Relaxed structures from a DFT study of the etch step (*C)2SiH2 + H(g) → (*C)SiH2• + *CH (H• breaking the Si-C back bond, from the C side; once the site has reacted with 1 H2) on 4H-SiC(0001), with one H on each top Si atom

They can include metastable forms, forms that only their symmetry keeps from distorting, and reference structures, such as a clean host or a free molecule. Many lattices were held, and may come from another functional. Learned potentials proposed many of the starting structures, and made any amorphous part.

A slab (48 C, 27 H and 48 Si atoms, net moment 1 μB), relaxed in r2SCAN+rVV10 with the first 36 atoms held:
123
Lattice="10.6518 0 0 -5.3259 9.2248 0 0 0 25" pbc="T T F"
H 0 0 6
H 5.326 0 6
H 2.663 1.537 6
H 7.989 1.537 6
H 0 3.075 6
H 5.326 3.075 6
H -2.663 4.612 6
H 2.663 4.612 6
H 0 6.15 6
H 5.326 6.15 6
H -2.663 7.687 6
H 2.663 7.687 6
C 0 0 7.098
C 5.326 0 7.098
C 2.663 1.537 7.098
C 7.989 1.537 7.098
C 0 3.075 7.098
C 5.326 3.075 7.098
C -2.663 4.612 7.098
C 2.663 4.612 7.098
C 0 6.15 7.098
C 5.326 6.15 7.098
C -2.663 7.687 7.098
C 2.663 7.687 7.098
Si 3.551 0 7.729
Si 8.877 0 7.729
Si 0.888 1.537 7.729
Si 6.214 1.537 7.729
Si -1.775 3.075 7.729
Si 3.551 3.075 7.729
Si 0.888 4.612 7.729
Si 6.213 4.612 7.729
Si -1.775 6.15 7.729
Si 3.551 6.15 7.729
Si -4.438 7.687 7.729
Si 0.888 7.687 7.729
C 0.889 1.532 9.608
C 6.211 1.536 9.617
C 3.545 3.077 9.611
C 8.87 3.068 9.615
C 0.899 4.616 9.616
C 6.209 4.614 9.615
C 3.562 6.149 9.63
C -1.782 6.159 9.621
C -4.435 7.688 9.629
C 0.893 7.693 9.613
C -1.778 9.222 9.628
C 3.552 9.219 9.611
Si 10.647 0.002 10.246
Si 2.661 1.543 10.243
Si 7.991 1.526 10.233
Si 0 3.077 10.226
Si 5.317 3.075 10.233
Si -2.664 4.615 10.245
Si -0.001 6.152 10.236
Si 2.669 7.684 10.248
Si 2.669 4.615 10.251
Si 5.342 6.152 10.27
Si -2.665 7.685 10.269
Si -0.002 9.223 10.251
C 5.326 0 12.14
C 10.645 0.008 12.131
C 2.656 1.548 12.124
C 7.996 1.522 12.109
C 0.028 3.037 12.12
C 5.304 3.076 12.106
C 2.666 4.618 12.144
C 0.022 6.196 12.139
C 2.671 7.684 12.135
C 7.933 4.6 12.161
C 5.355 6.153 12.177
C -2.662 7.678 12.177
Si -0.887 4.611 12.272
Si 4.428 1.54 12.749
Si 7.066 3.026 12.719
Si 1.766 0.02 12.754
Si -0.889 1.544 12.778
Si 1.777 3.084 12.784
Si 4.448 4.619 12.779
Si 1.786 6.158 12.782
Si -0.884 7.699 12.806
Si 4.448 7.692 12.769
Si 1.779 9.217 12.764
Si -3.526 6.139 12.882
H -1.206 4.657 14.262
C 1.75 0.077 14.622
C 4.415 1.549 14.639
C 7.017 2.934 14.571
C -0.895 1.585 14.677
C 1.758 3.121 14.677
C 4.457 4.635 14.678
C 1.798 6.169 14.666
C -0.883 7.713 14.71
C 4.454 7.711 14.66
C 1.781 9.216 14.66
H 7.559 3.842 14.792
C -3.504 6.216 14.85
Si -0.002 0.033 15.269
Si 5.333 0.04 15.282
Si 7.983 1.52 15.274
Si 2.652 1.579 15.264
Si 5.299 3.068 15.268
Si 2.674 4.638 15.289
C -0.879 4.673 15.325
Si 5.326 6.181 15.331
Si 2.688 7.702 15.277
Si -2.669 7.845 15.317
Si 0.036 3.034 15.465
Si 0.104 6.276 15.451
Si -2.493 5.2 16.146
H 0.017 0.016 16.759
H 5.343 0.085 16.77
H 2.666 1.561 16.753
H 7.967 1.556 16.765
H 5.311 3.037 16.756
H 2.663 4.64 16.781
H 5.224 6.184 16.82
H 2.7 7.703 16.766
H -2.689 8.102 16.779
H 0.218 2.727 16.909
H 7.377 4.184 16.885
H 0.325 6.553 16.895
H -2.08 6.149 17.207
